Relaxed structures from a DFT study of the As vacancy at the Ga core of the 30° Shockley partial in GaAs (F-43m)

They can include metastable forms and reference structures, such as a clean host or a free molecule. Learned potentials proposed many of the starting structures, and made any amorphous part.

The defect in the dipole's cell (As287Ga288, net moment 1 μB), relaxed in r2SCAN:
575
Lattice="21.4436 -19.6645 0.9696 20.3312 19.6645 -0.8532 0 0 16.0337" pbc="T T T"
As 12.492 9.427 -0.38
Ga 28.727 10.219 -0.279
Ga 14.816 10.269 -0.275
As 14.829 12.748 -0.282
As 17.196 6.138 -0.193
Ga 19.519 6.943 -0.155
Ga 26.461 6.937 -0.192
As 19.49 9.396 -0.174
As 26.429 9.388 -0.204
Ga 21.807 10.208 -0.162
Ga 17.173 13.517 -0.167
Ga 24.116 13.477 -0.153
As 21.918 2.851 -0.069
Ga 17.263 3.686 -0.121
Ga 24.222 3.669 -0.088
As 24.155 6.121 -0.147
As 21.806 12.663 -0.133
As 24.136 15.932 -0.082
As 17.233 15.975 -0.093
Ga 22.037 0.399 0.048
Ga 19.566 16.79 -0.045
As 12.97 -0.455 0.143
Ga 15.217 0.416 0.053
Ga 26.884 -2.856 0.227
Ga 12.99 -2.917 0.289
As 31.646 -3.579 0.379
Ga 10.733 -6.306 0.475
Ga 31.623 -6.057 0.478
As 10.76 -3.896 0.478
As 8.396 -7.01 0.598
Ga 6.099 -2.902 0.718
Ga 33.997 -2.768 0.785
As 6.132 -0.427 0.857
Ga 3.891 0.443 0.961
As 41.152 -0.408 1.067
Ga 38.839 0.431 1.103
As 4.214 2.884 1.204
As 34.116 -0.337 1.259
Ga 6.576 3.688 1.266
As 6.634 6.145 1.366
Ga 34.475 3.785 1.552
As 34.521 6.218 1.566
Ga 8.979 6.933 1.551
Ga 11.326 10.262 1.603
As 11.426 2.813 1.68
As 32.187 3 1.717
As 13.687 6.139 1.71
Ga 29.912 6.994 1.692
As 15.991 9.428 1.746
As 29.895 9.434 1.706
As 9.579 -0.62 1.767
Ga 13.743 3.681 1.792
As 27.626 6.133 1.804
Ga 16.013 6.965 1.785
As 22.965 9.388 1.839
Ga 18.321 10.226 1.818
Ga 25.274 10.201 1.808
As 18.33 12.684 1.84
As 25.265 12.653 1.833
As 18.437 2.858 1.907
As 25.387 2.853 1.921
Ga 20.751 3.67 1.922
Ga 27.682 3.677 1.872
As 20.684 6.123 1.858
Ga 22.997 6.935 1.857
Ga 20.653 13.494 1.875
Ga 23.017 16.776 1.946
As 30.033 -0.408 1.995
Ga 25.536 0.401 2.018
As 20.699 15.951 1.952
As 16.284 -0.413 2.113
As 23.233 -0.42 2.051
Ga 11.764 0.398 2.075
Ga 18.585 0.41 2.07
As 18.718 -16.781 2.219
Ga 21.034 -15.959 2.177
As 21.052 -3.683 2.188
Ga 16.414 -2.867 2.217
Ga 23.367 -2.871 2.187
As 21.103 -13.502 2.255
Ga 16.5 -12.662 2.324
Ga 23.423 -12.684 2.262
As 16.505 -10.213 2.343
As 23.45 -10.227 2.289
Ga 18.814 -9.401 2.294
Ga 25.774 -9.414 2.329
As 25.77 -6.957 2.302
As 18.794 -6.949 2.275
Ga 21.107 -6.135 2.255
As 14.121 -3.703 2.309
As 28.058 -3.68 2.279
Ga 30.378 -2.823 2.312
Ga 14.16 -6.158 2.357
Ga 28.095 -6.135 2.369
Ga 9.559 -3.011 2.41
Ga 32.156 0.654 2.405
As 30.448 -10.255 2.475
Ga 11.879 -9.44 2.48
As 11.865 -6.997 2.502
As 32.792 -6.928 2.515
Ga 7.238 -6.204 2.618
Ga 35.131 -6.127 2.711
As 7.253 -3.758 2.669
Ga 7.482 0.414 2.747
As 35.181 -3.668 2.774
Ga 37.537 -2.88 2.901
As 2.802 -0.422 2.96
Ga 0.509 0.423 3.01
As 37.765 -0.427 3.123
Ga 35.491 0.39 3.23
As 7.789 2.827 3.259
As 35.61 2.869 3.489
Ga 10.165 3.587 3.605
As 10.16 6.073 3.588
Ga 33.377 7 3.593
As 12.492 9.407 3.633
Ga 31.081 3.85 3.727
As 31.052 6.264 3.705
Ga 12.49 6.934 3.69
Ga 14.824 10.225 3.747
Ga 28.742 10.218 3.732
As 14.928 2.858 3.841
As 17.188 6.134 3.808
Ga 26.47 6.946 3.814
As 19.488 9.398 3.825
As 26.436 9.397 3.804
Ga 21.807 10.212 3.843
As 14.844 12.686 3.758
As 21.924 2.853 3.938
As 28.842 2.86 3.867
Ga 17.254 3.678 3.887
Ga 24.227 3.668 3.92
As 24.164 6.122 3.86
Ga 19.512 6.942 3.85
As 21.814 12.67 3.868
Ga 17.176 13.491 3.853
Ga 24.128 13.488 3.851
As 17.228 15.946 3.937
As 24.178 15.948 3.919
Ga 28.911 0.381 4.019
Ga 19.556 16.774 3.975
As 19.779 -0.415 4.067
As 26.629 -0.425 4.075
Ga 15.062 0.412 4.086
Ga 22.078 0.402 4.051
As 22.172 -16.784 4.175
Ga 17.571 -15.956 4.244
Ga 24.503 -15.955 4.184
As 17.584 -3.687 4.218
As 24.534 -3.694 4.218
Ga 19.887 -2.867 4.185
Ga 26.852 -2.871 4.249
As 12.735 -0.434 4.198
As 17.638 -13.5 4.311
As 24.579 -13.5 4.269
Ga 19.949 -12.683 4.269
Ga 26.911 -12.687 4.33
As 19.966 -10.226 4.296
As 26.948 -10.225 4.347
Ga 22.282 -9.411 4.29
As 15.332 -6.962 4.347
As 22.267 -6.956 4.27
Ga 17.636 -6.14 4.282
Ga 24.588 -6.146 4.291
Ga 12.943 -2.884 4.302
Ga 15.353 -9.41 4.362
As 29.297 -6.935 4.399
As 31.656 -3.585 4.385
As 13.051 -10.232 4.457
Ga 29.283 -9.408 4.452
Ga 10.675 -6.147 4.496
Ga 31.627 -6.068 4.483
As 10.64 -3.665 4.503
As 8.387 -6.997 4.61
Ga 6.166 -2.903 4.719
Ga 34.037 -2.842 4.797
As 6.392 -0.437 4.815
Ga 4.058 0.416 4.934
Ga 32.249 0.647 4.885
As 41.14 -0.426 5.116
Ga 38.857 0.418 5.183
As 4.235 2.871 5.204
As 34.376 -0.434 5.266
Ga 6.586 3.674 5.26
As 6.64 6.135 5.364
Ga 34.511 3.746 5.526
As 34.538 6.186 5.569
Ga 8.981 6.928 5.553
Ga 11.324 10.253 5.61
As 11.382 2.786 5.711
As 32.228 2.969 5.671
As 13.675 6.116 5.725
Ga 29.91 6.997 5.739
As 29.895 9.435 5.732
Ga 13.722 3.652 5.811
As 27.622 6.137 5.817
Ga 16.009 6.936 5.799
As 15.998 9.393 5.762
As 22.96 9.387 5.846
Ga 18.326 10.206 5.827
Ga 25.27 10.196 5.817
As 25.256 12.647 5.846
As 18.345 12.661 5.85
As 18.441 2.862 5.913
As 25.382 2.852 5.935
Ga 20.754 3.672 5.929
Ga 27.676 3.681 5.852
As 20.682 6.125 5.864
Ga 22.996 6.934 5.861
Ga 20.663 13.486 5.881
Ga 23.032 16.78 5.941
As 30.248 -0.356 5.982
Ga 18.603 0.411 6.043
As 20.72 15.943 5.953
As 16.309 -0.419 6.061
As 23.21 -0.423 6.089
Ga 25.504 0.4 6.074
As 18.705 -16.787 6.233
Ga 21.022 -15.958 6.193
As 21.046 -3.686 6.206
Ga 16.416 -2.872 6.211
Ga 23.358 -2.874 6.205
As 21.097 -13.503 6.267
Ga 16.506 -12.67 6.335
Ga 23.416 -12.679 6.273
As 23.448 -10.223 6.298
Ga 18.814 -9.406 6.308
Ga 25.774 -9.41 6.34
As 18.79 -6.953 6.291
As 25.774 -6.951 6.31
Ga 21.102 -6.139 6.27
As 14.123 -3.71 6.288
As 28.075 -3.665 6.282
Ga 30.4 -2.795 6.312
Ga 11.623 0.385 6.271
As 16.506 -10.22 6.359
As 11.869 -7.008 6.449
Ga 14.165 -6.164 6.353
Ga 28.102 -6.126 6.375
As 30.447 -10.262 6.481
Ga 11.883 -9.452 6.466
As 32.786 -6.939 6.525
Ga 7.228 -6.217 6.637
Ga 9.522 -3.009 6.626
Ga 35.13 -6.161 6.732
As 7.224 -3.775 6.713
As 35.178 -3.709 6.804
Ga 37.526 -2.894 6.928
As 2.843 -0.416 6.917
Ga 7.339 0.433 6.944
Ga 0.546 0.418 6.999
As 37.713 -0.439 7.182
As 9.51 -0.614 7.252
Ga 35.438 0.431 7.324
As 7.752 2.852 7.287
As 35.594 2.882 7.524
Ga 10.143 3.605 7.628
As 10.151 6.083 7.6
Ga 33.388 6.958 7.609
As 12.492 9.408 7.643
Ga 31.097 3.707 7.715
As 31.08 6.162 7.709
Ga 12.485 6.936 7.699
Ga 28.726 10.216 7.745
As 14.948 2.855 7.849
As 17.194 6.138 7.825
Ga 26.46 6.935 7.826
As 19.487 9.396 7.841
As 26.427 9.386 7.814
Ga 14.832 10.207 7.756
As 14.863 12.661 7.763
As 28.822 2.882 7.868
Ga 17.262 3.686 7.896
Ga 24.225 3.668 7.932
As 24.154 6.121 7.871
Ga 19.516 6.943 7.86
Ga 21.805 10.207 7.854
As 21.804 12.662 7.883
Ga 17.193 13.476 7.857
Ga 24.114 13.477 7.863
As 17.273 15.927 7.927
As 24.135 15.932 7.934
Ga 29.044 0.444 7.969
As 21.919 2.851 7.95
Ga 19.59 16.775 7.977
As 19.736 -0.414 8.087
As 26.737 -0.411 8.063
Ga 15.215 0.416 8.069
Ga 22.043 0.399 8.075
As 22.173 -16.788 8.182
Ga 24.505 -15.96 8.187
As 17.566 -3.686 8.23
As 24.549 -3.684 8.226
Ga 19.871 -2.867 8.196
As 12.968 -0.455 8.158
Ga 17.57 -15.974 8.269
As 17.635 -13.513 8.326
As 24.578 -13.505 8.271
Ga 19.944 -12.689 8.283
Ga 26.913 -12.699 8.333
As 19.968 -10.231 8.307
Ga 22.284 -9.411 8.301
As 22.274 -6.955 8.279
Ga 17.622 -6.142 8.294
Ga 24.595 -6.14 8.3
Ga 12.989 -2.917 8.306
Ga 26.872 -2.862 8.254
As 26.945 -10.236 8.354
Ga 15.339 -9.421 8.374
As 15.315 -6.966 8.359
As 29.287 -6.946 8.407
As 31.621 -3.608 8.395
As 13.036 -10.246 8.469
Ga 29.277 -9.417 8.459
Ga 10.73 -6.304 8.493
Ga 31.612 -6.081 8.49
As 10.757 -3.894 8.495
As 8.393 -7.012 8.618
Ga 6.098 -2.903 8.735
Ga 33.988 -2.877 8.794
As 6.129 -0.427 8.875
Ga 3.888 0.441 8.982
As 41.175 -0.425 9.126
Ga 38.863 0.395 9.2
As 4.212 2.883 9.222
As 34.183 -0.462 9.251
Ga 6.574 3.687 9.283
As 6.632 6.145 9.384
Ga 34.524 3.656 9.63
As 34.541 6.124 9.595
Ga 8.978 6.931 9.569
Ga 11.324 10.257 9.621
As 11.425 2.811 9.697
As 32.207 2.96 9.742
As 13.688 6.135 9.731
Ga 29.919 6.977 9.718
As 29.897 9.422 9.726
As 9.577 -0.619 9.779
Ga 13.742 3.678 9.811
As 27.626 6.132 9.824
Ga 16.016 6.953 9.814
As 15.998 9.41 9.786
Ga 18.326 10.215 9.844
Ga 25.271 10.201 9.825
As 25.263 12.653 9.85
As 18.435 2.86 9.925
As 25.393 2.852 9.943
Ga 20.749 3.672 9.939
Ga 27.688 3.677 9.892
As 20.68 6.125 9.876
Ga 22.994 6.937 9.873
As 22.961 9.389 9.856
As 18.339 12.67 9.874
Ga 20.659 13.486 9.898
As 30.106 -0.399 10.048
As 20.708 15.941 9.98
Ga 23.022 16.773 9.969
As 16.281 -0.414 10.13
As 23.248 -0.419 10.079
Ga 11.762 0.397 10.091
Ga 18.581 0.41 10.087
Ga 25.559 0.4 10.057
Ga 21.017 -15.97 10.208
As 21.051 -3.685 10.208
Ga 16.412 -2.867 10.234
Ga 23.365 -2.871 10.21
As 18.7 -16.81 10.256
As 21.095 -13.514 10.277
Ga 23.417 -12.689 10.282
As 23.447 -10.231 10.307
Ga 18.809 -9.414 10.314
Ga 25.773 -9.413 10.348
As 18.791 -6.959 10.294
As 25.772 -6.956 10.319
Ga 21.104 -6.14 10.275
As 14.119 -3.704 10.325
As 28.066 -3.674 10.295
Ga 16.496 -12.691 10.352
As 16.502 -10.236 10.363
Ga 14.158 -6.159 10.373
Ga 28.099 -6.13 10.387
Ga 9.555 -3.008 10.425
Ga 30.396 -2.826 10.351
Ga 32.284 0.603 10.376
As 30.447 -10.257 10.492
Ga 11.878 -9.443 10.493
As 11.863 -7 10.517
As 32.793 -6.932 10.528
Ga 7.234 -6.202 10.634
Ga 35.143 -6.182 10.726
As 7.25 -3.757 10.686
As 35.23 -3.742 10.749
Ga 7.485 0.415 10.762
Ga 37.578 -2.918 10.905
As 2.815 -0.426 10.991
Ga 0.524 0.415 11.053
As 37.686 -0.469 11.189
As 7.792 2.829 11.275
Ga 35.24 -0.094 11.503
As 35.562 2.626 11.593
Ga 10.167 3.59 11.623
As 10.162 6.076 11.606
Ga 33.386 6.987 11.589
As 31.066 6.23 11.724
Ga 12.491 6.938 11.708
As 12.493 9.414 11.652
Ga 28.74 10.22 11.744
Ga 31.102 3.806 11.758
As 17.189 6.131 11.836
Ga 26.466 6.947 11.83
As 26.434 9.398 11.819
Ga 14.823 10.234 11.78
As 14.844 12.7 11.793
As 14.927 2.857 11.859
As 28.848 2.866 11.893
Ga 17.254 3.676 11.909
Ga 24.225 3.67 11.936
As 24.161 6.124 11.876
Ga 19.513 6.941 11.872
As 19.49 9.396 11.851
Ga 21.808 10.211 11.864
As 21.816 12.667 11.892
Ga 17.18 13.494 11.882
Ga 24.13 13.487 11.871
As 24.18 15.946 11.941
As 21.922 2.853 11.954
As 17.228 15.944 11.974
Ga 19.554 16.77 11.996
As 19.775 -0.416 12.081
As 26.692 -0.416 12.107
Ga 15.058 0.412 12.103
Ga 22.072 0.403 12.065
Ga 28.992 0.398 12.074
As 22.177 -16.788 12.197
Ga 24.506 -15.952 12.203
As 17.582 -3.689 12.234
As 24.545 -3.689 12.236
Ga 19.885 -2.868 12.202
As 12.732 -0.434 12.214
Ga 17.504 -16.051 12.29
As 17.613 -13.563 12.334
As 24.583 -13.495 12.287
Ga 19.925 -12.713 12.29
Ga 26.917 -12.677 12.347
As 19.956 -10.247 12.314
Ga 22.275 -9.42 12.307
As 22.268 -6.961 12.287
Ga 17.634 -6.142 12.298
Ga 24.591 -6.144 12.308
Ga 12.942 -2.884 12.317
Ga 26.869 -2.867 12.269
As 26.959 -10.212 12.364
Ga 15.351 -9.414 12.374
As 15.33 -6.965 12.36
As 29.326 -6.901 12.41
As 31.749 -3.492 12.374
As 13.05 -10.243 12.461
Ga 29.296 -9.384 12.467
Ga 10.672 -6.143 12.508
Ga 31.666 -6.002 12.489
As 10.638 -3.662 12.518
As 8.386 -6.996 12.623
Ga 34.167 -2.49 12.602
Ga 6.168 -2.902 12.738
As 6.406 -0.437 12.834
Ga 4.076 0.417 12.953
Ga 32.506 0.613 12.958
As 41.119 -0.429 13.142
Ga 38.819 0.396 13.209
As 4.244 2.874 13.22
Ga 6.593 3.681 13.276
As 6.647 6.144 13.38
Ga 34.528 3.785 13.519
As 34.537 6.217 13.575
Ga 8.987 6.942 13.567
Ga 11.332 10.284 13.622
As 11.384 2.788 13.728
As 32.263 2.956 13.722
As 13.676 6.119 13.743
Ga 29.91 6.997 13.742
As 29.894 9.435 13.739
Ga 13.723 3.655 13.829
As 27.62 6.14 13.83
Ga 16.008 6.945 13.822
As 15.996 9.406 13.79
Ga 25.271 10.197 13.834
As 18.441 2.859 13.931
As 25.38 2.854 13.948
Ga 20.753 3.672 13.945
Ga 27.672 3.687 13.873
As 20.684 6.124 13.882
Ga 22.996 6.935 13.878
As 22.962 9.387 13.865
Ga 18.326 10.213 13.851
As 25.258 12.646 13.864
As 18.342 12.667 13.879
Ga 20.661 13.488 13.903
As 30.373 -0.33 14.031
As 20.714 15.945 13.977
Ga 23.029 16.78 13.961
As 16.306 -0.419 14.077
As 23.209 -0.422 14.095
Ga 18.599 0.41 14.058
Ga 25.502 0.401 14.076
Ga 21.023 -15.957 14.209
As 21.048 -3.685 14.22
Ga 16.414 -2.872 14.227
Ga 23.361 -2.873 14.219
As 18.713 -16.804 14.258
As 21.098 -13.502 14.285
Ga 16.508 -12.661 14.341
Ga 23.418 -12.675 14.288
As 23.453 -10.219 14.314
Ga 18.815 -9.402 14.321
As 18.792 -6.95 14.305
As 25.788 -6.941 14.325
Ga 21.104 -6.138 14.285
As 14.122 -3.708 14.302
As 28.111 -3.648 14.293
Ga 30.449 -2.774 14.309
Ga 11.625 0.386 14.289
As 16.507 -10.213 14.37
Ga 25.781 -9.401 14.355
Ga 14.164 -6.162 14.366
Ga 28.12 -6.111 14.387
As 30.456 -10.243 14.496
Ga 11.879 -9.446 14.466
As 11.867 -7.004 14.457
As 32.791 -6.895 14.535
Ga 9.524 -3.008 14.643
Ga 7.23 -6.215 14.653
Ga 35.101 -6.019 14.703
As 7.226 -3.774 14.731
As 35.131 -3.508 14.736
Ga 37.495 -2.826 14.934
As 2.852 -0.416 14.928
Ga 0.557 0.42 14.999
Ga 7.346 0.436 14.963
As 37.529 -0.362 15.15
Ga 35.18 0.581 15.248
As 9.514 -0.614 15.274
As 7.755 2.856 15.303
As 35.595 2.986 15.547
Ga 10.147 3.611 15.643
As 10.155 6.092 15.615
Ga 33.373 7 15.603
Ga 31.087 3.728 15.734
As 31.074 6.18 15.714
Ga 12.488 6.949 15.713
As 14.949 2.855 15.866
As 28.818 2.883 15.88
Ga 29.033 0.44 15.959
As 19.733 -0.414 16.098
As 26.725 -0.408 16.057
As 22.186 -16.786 16.191
Ga 24.515 -15.955 16.199
As 17.566 -3.684 16.245
As 24.559 -3.68 16.237
Ga 19.872 -2.866 16.21
Ga 17.587 -15.939 16.275
As 17.642 -13.485 16.336
As 24.584 -13.499 16.285
Ga 19.951 -12.673 16.298
Ga 26.919 -12.693 16.348
As 19.974 -10.218 16.321
Ga 22.289 -9.403 16.316
As 22.28 -6.949 16.293
Ga 17.623 -6.138 16.308
Ga 24.602 -6.135 16.313
As 26.952 -10.228 16.369
Ga 15.34 -9.41 16.384
As 15.316 -6.958 16.372
As 29.297 -6.932 16.424
As 13.03 -10.216 16.475
Ga 29.284 -9.405 16.475
